Relaxed structures: BN on SiH

In the stack, the two sheets are strained by up to about 3% to share a cell.

The stack (B7H6N7Si6), relaxed in r2SCAN+rVV10:
26
Lattice="6.6487 0 0 -3.3244 5.758 0 0 0 20.3937" pbc="T T F"
H 0 0 7
H 3.324 1.919 7
H 0 3.839 7
Si 0 0 8.49
Si 3.324 1.919 8.491
Si 0 3.839 8.49
Si 2.216 0 9.218
Si -1.108 1.919 9.218
Si 2.216 3.839 9.218
H 2.216 0 10.709
H -1.108 1.919 10.709
H 2.216 3.839 10.709
B 0.31 0.17 13.393
N 3.16 0.718 13.395
B 4.584 0.993 13.393
N 0.785 1.541 13.393
B 2.21 1.815 13.393
N 5.059 2.364 13.396
B -0.165 2.638 13.393
N 2.685 3.186 13.395
B 4.109 3.46 13.393
N 0.31 4.009 13.394
B 1.735 4.283 13.393
N -2.065 4.831 13.394
B -0.64 5.105 13.393
N 2.21 5.654 13.394
